Relaxed structures from a DFT study of a regular Si-Si bond near the interface of SiO2 on Si(001) (model 2)

They can include metastable forms and reference structures, such as a clean host or a free molecule. Learned potentials proposed many of the starting structures, and made any amorphous part.

A reaction's end (H8O85Si167), relaxed in r2SCAN:
260
Lattice="12.1738 0 0 0 12.1738 0 0.0833 -0.0539 29.9199" pbc="T T T"
H 12.106 8.188 0.051
Si 9.054 6.96 0.203
Si 7.023 10.757 0.538
Si 4.096 5.255 0.657
O 7.836 7.943 0.655
Si 0.919 0.423 0.819
O 8.587 5.584 0.918
O 3.846 6.804 1.049
H 3.507 1.242 1.106
Si 10.046 3.022 1.088
Si 11.148 7.766 1.086
O 2.027 11.432 1.135
Si 4.893 1.768 1.211
Si 0.01 4.108 1.212
Si 10.895 11.656 1.26
Si 7.3 8.849 1.935
O 2.967 9.107 1.875
Si 6.128 0.061 2.206
Si 8.715 4.603 2.225
Si 1.114 2.347 2.297
Si 4.72 3.767 2.362
Si 3.522 7.657 2.405
Si 2.494 10.571 2.446
Si 9.896 1.162 2.474
Si 12.036 6.077 2.458
Si 10.973 9.664 2.461
Si 6.72 4.283 3.529
Si 5.567 8.008 3.502
Si 7.905 0.673 3.631
Si 9.011 9.197 3.616
Si 4.332 11.504 3.608
Si 2.94 3.016 3.674
Si 1.777 6.684 3.697
Si 10.252 5.47 3.814
Si 0.617 10.23 3.82
Si 11.621 1.826 3.867
Si 6.106 6.133 4.896
Si 3.655 1.171 4.968
Si 7.284 2.488 4.987
Si 2.37 4.846 5.046
Si 9.614 7.358 5.04
Si 4.916 9.722 5.011
Si 8.465 11.003 5.011
Si 0.021 12.117 5.114
Si 10.946 3.667 5.152
Si 1.198 8.436 5.16
Si 5.462 1.837 6.347
Si 4.267 5.481 6.31
Si 1.862 0.576 6.401
Si 9.087 3.045 6.421
Si 7.832 6.714 6.404
Si 11.476 7.895 6.426
Si 3.078 9.098 6.395
Si 6.679 10.371 6.404
Si 10.31 11.549 6.391
Si 0.593 4.28 6.478
Si 6.071 0.024 7.74
Si 4.852 3.658 7.723
Si 3.652 7.275 7.742
Si 2.443 10.93 7.75
Si 9.72 1.203 7.751
Si 1.223 2.407 7.763
Si 8.472 4.881 7.765
Si 12.115 6.096 7.812
Si 7.252 8.542 7.77
Si 10.907 9.738 7.768
Si 7.908 0.6 9.105
Si 11.561 1.789 9.114
Si 3.031 3.035 9.123
Si 6.66 4.252 9.127
Si 1.804 6.719 9.117
Si 5.434 7.923 9.13
Si 9.084 9.135 9.123
Si 0.587 10.342 9.097
Si 4.243 11.585 9.093
Si 10.293 5.467 9.152
Si 3.628 1.19 10.499
Si 7.288 2.401 10.472
Si 10.922 3.607 10.467
Si 2.406 4.878 10.458
Si 6.063 6.099 10.477
Si 9.694 7.325 10.482
Si 1.182 8.544 10.489
Si 4.802 9.774 10.458
Si 8.506 10.966 10.49
Si 12.171 12.14 10.5
Si 5.472 1.778 11.837
Si 9.109 2.992 11.844
Si 0.572 4.253 11.801
Si 4.234 5.482 11.82
Si 7.878 6.738 11.843
Si 11.511 7.945 11.843
Si 6.625 10.403 11.779
Si 1.822 0.535 11.897
Si 2.989 9.19 11.855
Si 10.35 11.536 11.874
Si 1.236 2.432 13.138
Si 4.91 3.637 13.136
Si 8.51 4.871 13.133
Si 12.075 6.08 13.136
Si 3.604 7.338 13.131
Si 7.225 8.629 13.128
Si 9.723 1.169 13.241
Si 10.925 9.726 13.302
Si 6.008 12.127 13.254
Si 2.372 10.895 13.397
Si 1.751 6.695 14.405
Si 11.614 1.844 14.508
Si 3.116 2.97 14.456
Si 6.718 4.274 14.508
Si 5.429 7.963 14.469
Si 7.851 0.544 14.586
Si 10.263 5.514 14.55
Si 8.981 9.25 14.554
Si 0.514 10.252 14.831
Si 4.253 11.467 14.754
Si 2.615 4.914 15.613
Si 7.424 2.474 15.835
Si 6.234 6.2 15.766
Si 9.173 7.266 15.775
Si 11.049 3.699 15.862
Si 12.148 0.119 16.024
Si 3.692 1.249 15.967
Si 1.049 8.194 16.084
Si 4.824 9.532 16.129
Si 8.452 11.004 16.129
O 7.712 6.729 16.376
H 9.955 7.958 16.845
Si 0.864 4.342 17.012
Si 4.189 5.985 17.032
Si 10.093 0.285 17.236
Si 5.614 1.976 17.186
Si 9.39 2.626 17.172
Si 3.163 8.168 17.31
Si 1.854 0.731 17.364
Si 6.749 9.927 17.536
O 10.407 5.918 17.57
Si 11.795 6.856 17.627
O 0.73 5.709 17.983
O 5.401 3.326 18.074
H 2.247 11.691 18.127
O 6.081 0.829 18.231
H 10.327 5.22 18.235
Si 1.593 2.783 18.538
O 9.189 3.401 18.65
Si 4.305 4.342 18.702
O 11.562 7.818 18.893
O 2.973 8.483 18.918
O 10.243 10.078 18.978
Si 6.035 11.589 19.001
O 3.002 3.436 19.073
Si 7.341 8.396 19.374
Si 10.579 11.618 19.354
O 6.339 7.099 19.497
O 8.918 7.927 19.516
Si 10.381 8.62 19.637
O 4.54 11.401 19.607
O 0.541 2.843 19.78
O 12.126 11.773 19.858
O 4.903 4.933 20.082
Si 8.953 3.156 20.245
O 7.063 11.653 20.258
O 7.978 1.897 20.457
Si 2.967 8.321 20.532
Si 5.429 6.355 20.637
H 7.052 9.203 20.58
O 9.658 12.047 20.623
O 2.372 0.047 20.831
O 10.371 2.81 20.931
Si 8.165 0.383 21.003
O 8.3 4.441 20.989
O 4.129 7.269 20.989
O 1.486 7.929 21.05
Si 3.694 11.282 20.975
O 11.005 8.798 21.116
Si 11.957 2.732 21.194
O 3.296 9.743 21.207
Si 0.798 12.123 21.207
O 0.232 1.323 21.845
O 11.691 6.44 21.835
Si 12.226 7.966 21.806
O 6.359 5.973 21.917
O 0.149 3.905 22.222
O 4.599 11.722 22.232
Si 7.377 4.763 22.3
O 0.679 10.964 22.301
H 7.995 0.302 22.455
O 6.615 3.392 22.733
Si 12.019 5.312 22.932
O 0.164 8.648 23.282
O 8.269 5.21 23.581
Si 0.068 10.238 23.596
O 1.165 5.801 23.704
Si 4.618 0.021 23.771
O 4.97 1.589 23.752
O 10.728 10.781 23.793
O 10.837 5.276 24.015
Si 6.129 2.643 24.088
O 3.16 11.932 24.422
Si 9.444 4.781 24.617
O 5.726 11.419 24.639
O 9.563 3.168 24.736
O 7.34 1.846 24.825
O 8.218 10.646 24.767
O 5.611 6.368 24.941
O 6.327 8.893 24.945
O 0.965 10.567 24.909
O 3.248 5.216 24.997
Si 9.736 11.104 25.03
O 5.518 3.761 25.069
Si 1.664 5.409 25.175
O 9.673 0.541 25.256
Si 6.74 10.401 25.35
Si 8.837 1.916 25.45
Si 4.755 5.106 25.485
Si 2.405 11.014 25.51
O 0.981 3.983 25.588
Si 6.052 7.612 25.871
O 3.315 9.727 25.883
O 9.214 5.46 26.072
O 1.296 6.621 26.191
O 10.315 10.176 26.219
O 2.924 2.487 26.548
O 7.386 7.252 26.709
O 0.463 1.563 26.805
Si 1.382 2.923 26.755
O 4.861 7.918 26.921
O 2.186 11.787 26.911
O 8.752 2.244 27.027
O 6.686 10.541 26.982
O 4.738 5.169 27.103
H 3.624 2.654 27.188
Si 8.283 6.031 27.268
Si 3.736 9.007 27.281
O 12.027 8.508 27.488
Si 1.101 7.436 27.58
Si 11.139 9.88 27.566
Si 0.911 0.246 27.672
O 7.309 4.823 27.759
O 12.021 11.216 27.838
O 2.433 8.302 27.925
O 5.436 2.925 28.073
O 1.128 3.706 28.13
Si 5.773 4.519 28.145
O 5.508 0.302 28.255
O 4.425 10.061 28.316
Si 5.839 10.875 28.354
O 9.279 0.161 28.49
Si 8.867 1.728 28.538
O 9.151 6.603 28.515
O 0.92 6.289 28.728
O 10.013 9.797 28.756
Si 5.859 1.681 29.038
O 1.254 0.767 29.171
O 7.451 1.823 29.308
Si 1.302 4.794 29.29
O 9.87 2.66 29.396
O 5.483 5.136 29.602
Si 9.391 11.101 29.578
O 2.874 4.72 29.739

A reaction's end (H8O85Si167), relaxed in r2SCAN:
260
Lattice="12.1738 0 0 0 12.1738 0 0.0833 -0.0539 29.9199" pbc="T T T"
H 12.123 8.186 0.053
Si 9.069 6.953 0.2
Si 7.028 10.752 0.537
Si 4.107 5.248 0.668
O 7.852 7.94 0.651
Si 0.934 0.413 0.816
O 8.602 5.581 0.922
H 3.526 1.233 1.113
Si 10.06 3.013 1.082
O 3.86 6.8 1.053
Si 11.164 7.759 1.086
O 2.043 11.424 1.137
Si 4.911 1.762 1.216
Si 0.024 4.098 1.214
Si 10.908 11.648 1.253
Si 7.316 8.844 1.932
O 2.984 9.101 1.879
Si 6.145 0.056 2.21
Si 8.732 4.594 2.224
Si 1.132 2.337 2.296
Si 4.735 3.758 2.37
Si 3.538 7.652 2.41
Si 2.511 10.566 2.449
Si 9.918 1.154 2.475
Si 12.053 6.07 2.458
Si 10.991 9.658 2.459
Si 6.738 4.274 3.53
Si 5.587 8.001 3.499
Si 7.928 0.663 3.631
Si 9.03 9.189 3.614
Si 4.351 11.497 3.611
Si 2.955 3.004 3.679
Si 1.794 6.677 3.699
Si 10.271 5.459 3.815
Si 0.634 10.223 3.822
Si 11.643 1.814 3.87
Si 6.128 6.127 4.891
Si 3.675 1.162 4.973
Si 7.306 2.479 4.986
Si 2.389 4.839 5.047
Si 9.637 7.35 5.039
Si 4.937 9.713 5.011
Si 8.489 10.994 5.012
Si 0.046 12.107 5.123
Si 10.969 3.657 5.153
Si 1.219 8.43 5.163
Si 5.485 1.829 6.346
Si 4.289 5.479 6.303
Si 1.891 0.561 6.415
Si 9.109 3.034 6.422
Si 7.855 6.703 6.4
Si 11.499 7.886 6.428
Si 3.101 9.092 6.399
Si 6.702 10.359 6.401
Si 10.333 11.538 6.398
Si 0.615 4.27 6.481
Si 6.093 0.011 7.735
Si 4.879 3.658 7.712
Si 3.677 7.269 7.741
Si 9.738 1.192 7.756
Si 1.248 2.398 7.767
Si 8.498 4.873 7.762
Si 12.14 6.088 7.814
Si 7.279 8.53 7.765
Si 10.935 9.727 7.776
Si 2.479 10.917 7.771
Si 7.921 0.581 9.105
Si 11.582 1.777 9.115
Si 3.065 3.038 9.112
Si 6.685 4.247 9.122
Si 1.83 6.712 9.118
Si 5.464 7.912 9.126
Si 9.108 9.118 9.123
Si 0.617 10.328 9.111
Si 4.288 11.57 9.117
Si 10.317 5.459 9.152
Si 3.664 1.204 10.489
Si 7.292 2.386 10.458
Si 10.944 3.597 10.464
Si 2.438 4.872 10.456
Si 6.095 6.095 10.475
Si 9.725 7.313 10.489
Si 1.219 8.53 10.505
Si 4.866 9.751 10.482
Si 8.527 10.946 10.488
Si 12.193 12.132 10.505
Si 9.117 2.958 11.813
Si 0.599 4.251 11.793
Si 4.268 5.481 11.816
Si 7.91 6.723 11.849
Si 6.693 10.359 11.832
Si 1.853 0.569 11.871
Si 5.489 1.786 11.856
Si 11.541 7.93 11.857
Si 3.04 9.183 11.858
Si 10.365 11.503 11.87
Si 1.245 2.443 13.144
Si 8.504 4.821 13.094
Si 12.114 6.063 13.145
Si 3.669 7.333 13.14
Si 9.718 1.137 13.213
Si 4.911 3.651 13.163
Si 7.346 8.592 13.211
Si 6.031 12.116 13.25
Si 10.978 9.718 13.319
Si 2.429 10.945 13.336
Si 1.787 6.744 14.395
Si 11.595 1.812 14.469
Si 3.097 3.025 14.487
Si 6.74 4.268 14.524
Si 10.263 5.411 14.486
Si 5.506 7.956 14.496
Si 7.869 0.498 14.582
Si 9.134 9.14 14.693
Si 4.265 11.498 14.74
Si 0.606 10.34 14.751
Si 2.558 4.965 15.665
Si 7.387 2.424 15.826
Si 10.954 3.6 15.833
Si 6.34 6.208 15.808
Si 9.405 7.102 15.885
Si 12.166 0.136 15.998
Si 3.671 1.274 15.963
Si 1.128 8.359 15.99
Si 4.844 9.564 16.1
Si 8.488 10.958 16.139
O 7.846 6.68 16.425
Si 0.64 4.492 16.942
Si 4.208 6.037 17.022
Si 10.118 0.224 17.221
Si 5.568 1.992 17.196
Si 9.321 2.497 17.18
Si 11.458 7.275 17.16
Si 1.796 0.905 17.342
Si 3.191 8.229 17.276
Si 6.726 9.974 17.522
O 0.113 5.922 17.559
O 5.311 3.35 18.057
H 2.167 11.951 18.234
O 6.066 0.894 18.284
H 9.433 4.824 18.419
Si 1.457 2.998 18.505
O 9.743 5.736 18.491
O 11.275 8.069 18.56
O 9.009 3.146 18.701
Si 4.255 4.404 18.691
H 9.031 6.219 18.926
O 3.006 8.548 18.885
O 2.89 3.59 19.044
Si 6.041 11.629 19.006
O 9.925 10.197 19.179
Si 7.191 8.458 19.379
Si 10.523 11.68 19.399
O 6.255 7.112 19.472
O 8.76 7.971 19.565
Si 10.228 8.683 19.596
O 4.554 11.413 19.625
O 0.453 2.913 19.78
O 12.091 11.707 19.858
O 4.871 4.934 20.092
O 7.119 11.655 20.223
Si 8.857 3.114 20.33
Si 2.945 8.351 20.492
Si 5.372 6.368 20.637
H 6.839 9.237 20.587
O 9.684 0.096 20.658
O 7.863 1.922 20.748
O 2.351 0.053 20.818
O 1.446 7.944 20.942
O 10.308 2.886 20.985
O 8.199 4.462 20.958
O 4.071 7.278 20.98
O 10.98 8.704 21.015
Si 3.679 11.295 20.974
Si 8.143 0.369 21.09
Si 11.898 2.755 21.204
O 3.267 9.757 21.204
Si 0.774 12.118 21.186
Si 12.208 7.93 21.734
O 0.18 1.32 21.789
O 11.724 6.394 21.804
O 6.316 6.023 21.918
O 4.584 11.734 22.231
O 0.14 3.869 22.278
Si 7.321 4.799 22.301
O 0.669 10.979 22.301
H 7.971 0.088 22.516
O 6.534 3.459 22.77
Si 12.02 5.3 22.941
O 0.138 8.635 23.2
O 8.26 5.229 23.554
Si 12.231 10.214 23.569
O 1.162 5.796 23.715
Si 4.605 0.018 23.776
O 4.955 1.588 23.77
O 10.716 10.752 23.782
O 10.823 5.304 24.01
Si 6.101 2.656 24.109
O 3.145 11.913 24.416
Si 9.429 4.795 24.598
O 5.718 11.41 24.632
O 9.552 3.181 24.716
O 7.336 1.859 24.807
O 8.212 10.636 24.773
O 6.319 8.884 24.948
O 0.962 10.51 24.886
O 3.243 5.222 25.018
O 5.619 6.349 24.966
Si 9.731 11.1 25.02
O 5.492 3.739 25.131
O 9.666 0.543 25.219
Si 1.658 5.407 25.187
Si 6.731 10.394 25.35
Si 8.836 1.921 25.429
Si 4.745 5.102 25.519
Si 2.391 10.985 25.496
O 0.978 3.979 25.598
Si 6.051 7.607 25.884
O 3.314 9.712 25.88
O 9.194 5.464 26.057
O 1.284 6.621 26.197
O 10.318 10.188 26.218
O 2.92 2.464 26.549
O 7.385 7.261 26.727
O 0.457 1.559 26.812
Si 1.383 2.915 26.76
O 4.858 7.914 26.93
O 2.163 11.764 26.891
O 8.766 2.236 27.011
O 6.676 10.537 26.981
O 4.723 5.176 27.135
H 3.628 2.65 27.175
Si 8.279 6.03 27.268
Si 3.732 9.003 27.285
O 12.021 8.505 27.492
Si 1.095 7.434 27.588
Si 11.134 9.879 27.567
Si 0.908 0.237 27.671
O 7.304 4.822 27.756
O 2.428 8.302 27.93
O 12.014 11.213 27.851
O 5.431 2.924 28.08
O 1.145 3.699 28.137
Si 5.772 4.516 28.159
O 5.508 0.3 28.258
O 4.418 10.062 28.316
Si 5.835 10.872 28.356
O 9.282 0.156 28.485
Si 8.876 1.725 28.526
O 9.161 6.589 28.513
O 0.925 6.283 28.734
O 10.006 9.791 28.753
Si 5.864 1.679 29.039
O 1.273 0.753 29.166
O 7.459 1.826 29.291
Si 1.315 4.789 29.295
O 9.88 2.651 29.39
O 5.5 5.126 29.622
Si 9.392 11.098 29.576
O 2.887 4.718 29.746

A reaction's end (H8O85Si167), relaxed in r2SCAN:
260
Lattice="12.1738 0 0 0 12.1738 0 0.0833 -0.0539 29.9199" pbc="T T T"
H 12.113 8.174 0.057
Si 9.062 6.949 0.212
Si 7.023 10.747 0.536
Si 4.1 5.24 0.667
O 7.843 7.932 0.659
Si 0.931 0.404 0.81
O 8.594 5.574 0.927
H 3.523 1.23 1.102
Si 10.056 3.006 1.087
O 3.839 6.789 1.055
Si 11.156 7.752 1.095
O 2.037 11.416 1.139
Si 4.908 1.758 1.213
Si 0.019 4.095 1.219
Si 10.903 11.641 1.252
Si 7.305 8.84 1.936
O 2.972 9.092 1.885
Si 6.137 0.05 2.209
Si 8.724 4.585 2.228
Si 1.126 2.329 2.295
Si 4.728 3.752 2.371
Si 3.525 7.641 2.413
Si 9.912 1.145 2.477
Si 12.043 6.062 2.466
Si 10.983 9.654 2.462
Si 2.502 10.558 2.453
Si 6.73 4.268 3.535
Si 5.575 7.993 3.501
Si 7.919 0.659 3.632
Si 9.02 9.186 3.617
Si 4.342 11.491 3.612
Si 2.948 2.998 3.68
Si 1.783 6.667 3.707
Si 10.261 5.451 3.821
Si 0.624 10.217 3.826
Si 11.638 1.805 3.872
Si 6.117 6.122 4.897
Si 3.666 1.156 4.977
Si 7.297 2.472 4.992
Si 9.623 7.345 5.04
Si 4.923 9.705 5.012
Si 8.477 10.991 5.013
Si 2.377 4.828 5.054
Si 0.037 12.099 5.128
Si 10.959 3.646 5.157
Si 1.204 8.423 5.166
Si 4.277 5.474 6.308
Si 1.882 0.554 6.419
Si 5.476 1.822 6.353
Si 9.101 3.026 6.429
Si 7.844 6.701 6.406
Si 11.482 7.882 6.431
Si 3.085 9.085 6.399
Si 6.69 10.351 6.399
Si 10.319 11.537 6.4
Si 0.601 4.259 6.489
Si 6.083 -0.002 7.736
Si 4.866 3.655 7.716
Si 3.661 7.267 7.746
Si 9.727 1.185 7.769
Si 1.23 2.383 7.777
Si 8.489 4.868 7.764
Si 12.123 6.083 7.814
Si 7.267 8.529 7.772
Si 10.912 9.725 7.776
Si 2.466 10.906 7.773
Si 7.911 0.558 9.113
Si 11.568 1.767 9.139
Si 3.047 3.035 9.113
Si 6.677 4.239 9.121
Si 1.808 6.715 9.119
Si 5.449 7.913 9.128
Si 9.094 9.117 9.137
Si 0.59 10.335 9.106
Si 4.279 11.554 9.115
Si 10.304 5.457 9.159
Si 7.275 2.367 10.448
Si 3.646 1.189 10.471
Si 10.932 3.6 10.476
Si 2.409 4.872 10.453
Si 6.086 6.093 10.466
Si 9.71 7.311 10.499
Si 1.185 8.543 10.494
Si 4.867 9.749 10.498
Si 8.525 10.937 10.523
Si 12.171 12.114 10.536
Si 5.468 1.753 11.834
Si 9.099 2.929 11.8
Si 0.576 4.274 11.818
Si 4.253 5.475 11.789
Si 3.001 9.208 11.83
Si 1.845 0.577 11.87
Si 7.893 6.714 11.852
Si 11.52 7.946 11.869
Si 6.699 10.337 11.872
Si 10.356 11.478 11.937
Si 1.226 2.448 13.144
Si 4.861 3.614 13.113
Si 8.447 4.779 13.06
Si 3.617 7.344 13.069
Si 9.72 1.149 13.243
Si 12.067 6.093 13.171
Si 7.351 8.561 13.261
Si 2.433 10.966 13.337
Si 6.039 12.117 13.267
Si 10.95 9.672 13.408
Si 1.789 6.767 14.386
Si 5.421 7.962 14.432
Si 11.596 1.853 14.502
Si 3.073 3.027 14.479
Si 6.669 4.205 14.466
Si 10.183 5.395 14.451
Si 7.874 0.515 14.609
Si 9.114 9.076 14.84
Si 0.624 10.383 14.772
Si 4.277 11.502 14.757
Si 2.511 4.968 15.655
Si 6.082 6.124 15.676
Si 10.965 3.675 15.845
Si 7.391 2.445 15.851
Si 9.11 6.883 15.937
H 11.124 7.316 15.863
Si 12.165 0.176 16.035
Si 3.672 1.291 15.96
Si 1.482 8.498 15.971
Si 4.976 9.585 16.109
Si 8.526 11.002 16.179
O 7.513 6.65 16.323
Si 0.649 4.546 16.999
Si 4.137 6.01 17.021
Si 11.964 7.432 17.096
Si 5.565 1.998 17.201
Si 9.339 2.63 17.198
Si 10.117 0.306 17.263
Si 3.403 8.28 17.305
Si 1.81 0.933 17.355
O 9.745 6.342 17.373
Si 6.816 9.996 17.556
O 0.292 6.008 17.707
O 5.317 3.347 18.078
H 9.197 6.479 18.158
O 11.306 8.349 18.245
H 2.178 11.977 18.246
O 6.014 0.87 18.274
Si 1.478 3.017 18.529
O 9.098 3.37 18.669
Si 4.275 4.412 18.708
O 3.102 8.569 18.902
Si 6.035 11.624 19.03
O 2.907 3.611 19.079
O 9.843 10.224 19.263
O 8.897 7.864 19.401
Si 7.336 8.435 19.364
Si 10.301 8.703 19.441
Si 10.478 11.706 19.431
O 6.332 7.147 19.506
O 4.545 11.364 19.628
O 0.481 2.929 19.806
O 12.056 11.697 19.864
O 4.916 4.973 20.083
Si 8.899 3.22 20.271
O 7.076 11.72 20.276
Si 3.009 8.348 20.504
O 7.873 2.012 20.566
H 7.149 9.228 20.599
O 9.656 0.144 20.69
Si 5.44 6.39 20.652
O 2.336 0.045 20.796
O 11.109 8.606 20.817
O 1.526 7.857 20.92
O 10.32 2.908 20.97
O 8.262 4.528 20.994
O 4.155 7.313 21.009
Si 3.664 11.291 20.977
Si 8.114 0.494 21.063
Si 11.902 2.752 21.216
O 3.243 9.759 21.241
Si 0.761 12.111 21.175
Si 0.091 7.871 21.667
O 0.168 1.307 21.786
O 11.756 6.345 21.779
O 6.346 6.022 21.949
O 4.567 11.758 22.223
O 0.145 3.835 22.322
Si 7.358 4.804 22.326
O 0.671 10.971 22.288
H 7.925 0.343 22.507
O 6.588 3.438 22.761
Si 12.033 5.282 22.952
O 0.123 8.612 23.117
Si 12.235 10.18 23.538
O 8.262 5.228 23.606
O 1.171 5.793 23.722
Si 4.605 0.023 23.773
O 4.973 1.589 23.776
O 10.722 10.717 23.775
O 10.829 5.316 24.013
Si 6.13 2.652 24.105
O 3.146 11.911 24.415
Si 9.45 4.789 24.623
O 5.719 11.402 24.616
O 9.582 3.173 24.722
O 7.358 1.855 24.817
O 8.216 10.643 24.761
O 6.333 8.882 24.948
O 0.98 10.45 24.851
O 3.252 5.202 25.017
O 5.615 6.358 24.957
Si 9.741 11.086 25.011
O 5.518 3.747 25.113
O 9.691 0.531 25.21
Si 1.669 5.397 25.193
Si 6.736 10.396 25.342
Si 8.863 1.911 25.429
Si 4.759 5.1 25.509
Si 2.391 10.961 25.477
O 0.987 3.971 25.602
Si 6.062 7.605 25.881
O 3.329 9.701 25.87
O 9.227 5.446 26.089
O 1.297 6.612 26.202
O 10.316 10.171 26.212
O 2.915 2.443 26.582
O 7.4 7.244 26.713
O 0.454 1.55 26.811
Si 1.378 2.906 26.769
O 4.877 7.915 26.937
O 2.14 11.736 26.87
O 8.791 2.224 27.011
O 6.679 10.544 26.973
O 4.737 5.175 27.126
H 3.628 2.67 27.189
Si 8.291 6.022 27.277
Si 3.742 9 27.28
O 12.027 8.499 27.493
Si 1.104 7.43 27.59
Si 11.129 9.867 27.565
Si 0.902 0.223 27.664
O 7.312 4.817 27.766
O 12 11.207 27.849
O 2.437 8.299 27.925
O 5.432 2.926 28.081
O 1.123 3.696 28.141
Si 5.776 4.517 28.16
O 5.51 0.301 28.255
O 4.419 10.066 28.309
Si 5.837 10.874 28.349
O 9.277 0.144 28.487
Si 8.882 1.716 28.526
O 9.16 6.592 28.524
O 0.932 6.282 28.738
O 10 9.779 28.75
Si 5.866 1.679 29.037
O 1.276 0.735 29.159
O 7.461 1.827 29.284
Si 1.31 4.784 29.298
O 9.884 2.639 29.395
O 5.494 5.128 29.62
Si 9.389 11.086 29.576
O 2.885 4.702 29.74
